Relaxed structures: Fm-3m Na2O(111) on I4/mmm Na2HgO2(001)

5 cells of Na2O(111) on 6 of Na2HgO2(001), with [1-21] along [010]; the film is strained by +4.1% and +0.1% in the plane and −1.3% along its normal. The learned potential PET-MAD placed the film on the substrate, for up to three pairs of terminations. DFT then relaxed up to 6 Å on each side of the interface, with the rest of the substrate held and the rest of the film rigid, and the same atoms of each slab alone.

The interface (18 Hg, 96 Na and 66 O atoms), relaxed in r2SCAN+rVV10:
180
Lattice="-6.698 0 0 -3.349 -10.047 0 0 0 50.4" pbc="T T F"
Na -8.365 -8.373 6.758
Na -5.016 -8.373 6.758
Na -8.365 -5.024 6.758
Na -5.016 -5.024 6.758
Na -5.016 -1.675 6.758
Na -1.667 -1.675 6.758
O -6.688 -6.699 7.078
O -3.339 -6.699 7.078
O -6.688 -3.35 7.078
O -3.339 -3.35 7.078
O -6.688 -0.001 7.078
O -3.339 -0.001 7.078
Hg -10.041 -10.044 9.071
Hg -6.691 -10.044 9.071
Hg -6.691 -6.696 9.071
Hg -3.342 -6.696 9.071
Hg -6.691 -3.347 9.071
Hg -3.342 -3.347 9.071
O -6.7 -6.699 11.053
O -3.352 -6.699 11.053
O -6.7 -3.35 11.053
O -3.352 -3.35 11.053
O -3.352 -0.001 11.053
O -0.002 -0.001 11.053
Na -8.373 -8.373 11.414
Na -5.024 -8.373 11.414
Na -5.024 -5.024 11.414
Na -1.674 -5.024 11.414
Na -5.023 -1.675 11.414
Na -1.674 -1.675 11.414
Na -6.698 -6.698 13.34
Na -3.349 -6.698 13.34
Na -6.698 -3.349 13.34
Na -3.349 -3.349 13.34
Na -3.349 0 13.34
Na 0 0 13.34
O -8.373 -8.373 13.71
O -5.024 -8.373 13.71
O -5.024 -5.024 13.71
O -1.675 -5.024 13.71
O -5.023 -1.675 13.71
O -1.674 -1.675 13.71
Hg -8.373 -8.373 15.705
Hg -5.024 -8.373 15.705
Hg -5.024 -5.024 15.705
Hg -1.674 -5.024 15.705
Hg -5.023 -1.675 15.705
Hg -1.674 -1.675 15.705
O -8.373 -8.373 17.7
O -5.024 -8.373 17.7
O -5.024 -5.024 17.7
O -1.674 -5.024 17.7
O -5.023 -1.675 17.7
O -1.674 -1.675 17.7
Na -6.698 -6.698 18.07
Na -3.349 -6.698 18.07
Na -6.698 -3.349 18.07
Na -3.349 -3.349 18.07
Na -3.349 0 18.07
Na 0 0 18.07
Na -8.366 -8.377 19.992
Na -5.031 -8.374 20.005
Na -8.367 -5.014 19.998
Na -5.031 -5.02 20.009
Na -5.022 -1.681 20.012
Na -1.678 -1.673 20.015
O -3.345 -6.697 20.34
O -6.706 -6.694 20.356
O -3.349 -3.353 20.389
O -6.702 -3.341 20.405
O -6.696 0.001 20.365
O -3.356 -0.008 20.398
Hg -6.724 -6.709 22.339
Hg -3.295 -6.683 22.306
Hg -6.669 -0.036 22.336
Hg -6.718 -10.008 22.382
Hg -6.71 -3.39 22.387
Hg -3.34 -3.309 22.366
O -6.693 -6.729 24.313
O -3.287 -6.686 24.285
O -3.34 -3.298 24.345
O -6.668 -0.031 24.316
O -6.695 -9.961 24.361
O -6.697 -3.428 24.366
Na -4.916 -8.308 24.51
Na -4.965 -5.157 24.62
Na -8.427 -8.39 24.763
Na -1.722 -4.963 24.78
Na -5.064 -1.812 24.793
Na -1.69 -1.501 24.768
Na -6.464 -8.728 26.515
Na -3.103 -6.606 26.587
Na -6.477 -4.334 26.558
Na -3.126 -2.744 26.594
Na -6.462 -0.391 26.596
O -8.639 -8.557 27.277
O -5.249 -6.553 27.346
O -1.944 -4.604 27.292
O -5.292 -2.474 27.315
O -1.932 -0.599 27.323
Na -7.465 -6.566 28.003
Na -4.211 -8.548 28.137
Na -4.199 -4.609 28.14
Na -0.832 -2.494 28.124
Na -4.16 -0.573 28.089
Na -8.601 -8.556 29.638
Na -1.902 -4.588 29.649
Na -5.284 -6.567 29.702
Na -5.262 -2.535 29.68
Na -1.922 -0.541 29.692
O -4.15 -8.578 30.447
O -7.498 -6.569 30.432
O -4.148 -4.554 30.448
O -7.495 -2.551 30.445
O -4.147 -0.534 30.439
Na -6.391 -8.578 31.224
Na -3.028 -6.57 31.218
Na -6.386 -4.55 31.223
Na -3.027 -2.561 31.219
Na -6.374 -0.525 31.218
Na -4.123 -8.576 32.797
Na -7.472 -6.566 32.797
Na -4.123 -4.557 32.797
Na -7.472 -2.547 32.797
Na -4.123 -0.538 32.797
O -6.359 -8.575 33.57
O -3.01 -6.566 33.57
O -6.359 -4.557 33.57
O -3.01 -2.547 33.57
O -6.359 -0.538 33.57
Na -8.595 -8.575 34.34
Na -5.246 -6.565 34.34
Na -1.897 -4.556 34.34
Na -5.246 -2.547 34.34
Na -1.897 -0.537 34.34
Na -6.355 -8.576 35.91
Na -3.006 -6.566 35.91
Na -6.355 -4.557 35.91
Na -3.006 -2.547 35.91
Na -6.355 -0.538 35.91
O -8.591 -8.575 36.683
O -5.242 -6.566 36.683
O -1.893 -4.557 36.683
O -5.242 -2.547 36.683
O -1.893 -0.538 36.683
Na -4.13 -8.575 37.453
Na -7.479 -6.565 37.453
Na -4.13 -4.556 37.453
Na -7.479 -2.547 37.453
Na -4.13 -0.537 37.453
Na -8.588 -8.576 39.022
Na -5.239 -6.566 39.022
Na -1.89 -4.557 39.022
Na -5.239 -2.547 39.022
Na -1.89 -0.538 39.022
O -4.115 -8.577 39.793
O -7.464 -6.567 39.793
O -4.115 -4.558 39.793
O -7.464 -2.548 39.793
O -4.115 -0.539 39.793
Na -6.354 -8.578 40.551
Na -3.005 -6.568 40.551
Na -6.354 -4.559 40.551
Na -3.005 -2.549 40.551
Na -6.354 -0.54 40.551
Na -4.093 -8.578 42.123
Na -7.441 -6.569 42.123
Na -4.093 -4.559 42.123
Na -7.441 -2.55 42.123
Na -4.092 -0.541 42.123
O -6.328 -8.578 42.91
O -2.979 -6.569 42.91
O -6.328 -4.559 42.91
O -2.979 -2.55 42.91
O -6.328 -0.54 42.91
Na -8.547 -8.582 43.708
Na -5.198 -6.572 43.708
Na -1.849 -4.563 43.708
Na -5.198 -2.553 43.708
Na -1.849 -0.544 43.708

The strained slab of Fm-3m Na2O(111) alone (60 Na and 30 O atoms), relaxed in r2SCAN+rVV10:
90
Lattice="-6.698 0 0 -3.349 -10.047 0 0 0 30.24" pbc="T T F"
Na -6.406 -8.574 6.532
Na -3.057 -6.564 6.532
Na -6.406 -4.555 6.532
Na -3.057 -2.546 6.532
Na -6.406 -0.536 6.532
O -8.625 -8.574 7.32
O -5.276 -6.564 7.32
O -1.927 -4.555 7.32
O -5.276 -2.546 7.32
O -1.927 -0.536 7.32
Na -4.162 -8.574 8.093
Na -7.51 -6.564 8.093
Na -4.162 -4.555 8.093
Na -7.51 -2.546 8.093
Na -4.162 -0.536 8.093
Na -8.603 -8.574 9.669
Na -5.254 -6.565 9.669
Na -1.905 -4.555 9.669
Na -5.254 -2.546 9.669
Na -1.905 -0.536 9.669
O -4.137 -8.574 10.444
O -7.486 -6.565 10.444
O -4.137 -4.555 10.444
O -7.486 -2.546 10.444
O -4.137 -0.536 10.444
Na -6.371 -8.574 11.213
Na -3.022 -6.565 11.213
Na -6.371 -4.555 11.213
Na -3.022 -2.546 11.213
Na -6.371 -0.536 11.213
Na -4.114 -8.574 12.787
Na -7.463 -6.565 12.787
Na -4.114 -4.555 12.787
Na -7.463 -2.546 12.787
Na -4.114 -0.536 12.787
O -6.35 -8.574 13.561
O -3.001 -6.564 13.561
O -6.35 -4.555 13.561
O -3.001 -2.546 13.561
O -6.35 -0.536 13.561
Na -8.586 -8.573 14.331
Na -5.237 -6.564 14.331
Na -1.888 -4.554 14.331
Na -5.237 -2.545 14.331
Na -1.888 -0.535 14.331
Na -6.346 -8.574 15.9
Na -2.998 -6.565 15.9
Na -6.346 -4.555 15.9
Na -2.998 -2.546 15.9
Na -6.346 -0.536 15.9
O -8.582 -8.574 16.673
O -5.233 -6.564 16.673
O -1.884 -4.555 16.673
O -5.233 -2.546 16.673
O -1.884 -0.536 16.673
Na -4.121 -8.573 17.443
Na -7.47 -6.564 17.443
Na -4.121 -4.554 17.443
Na -7.47 -2.545 17.443
Na -4.121 -0.535 17.443
Na -8.579 -8.574 19.012
Na -5.23 -6.565 19.012
Na -1.881 -4.555 19.012
Na -5.23 -2.546 19.012
Na -1.881 -0.536 19.012
O -4.106 -8.575 19.783
O -7.455 -6.566 19.783
O -4.106 -4.556 19.783
O -7.455 -2.547 19.783
O -4.106 -0.537 19.783
Na -6.345 -8.576 20.541
Na -2.996 -6.567 20.541
Na -6.345 -4.557 20.541
Na -2.996 -2.548 20.541
Na -6.345 -0.538 20.541
Na -4.084 -8.577 22.113
Na -7.433 -6.567 22.113
Na -4.084 -4.558 22.113
Na -7.433 -2.548 22.113
Na -4.084 -0.539 22.113
O -6.319 -8.576 22.901
O -2.97 -6.567 22.901
O -6.319 -4.557 22.901
O -2.97 -2.548 22.901
O -6.319 -0.539 22.901
Na -8.538 -8.58 23.698
Na -5.189 -6.57 23.698
Na -1.84 -4.561 23.698
Na -5.189 -2.552 23.698
Na -1.84 -0.542 23.698
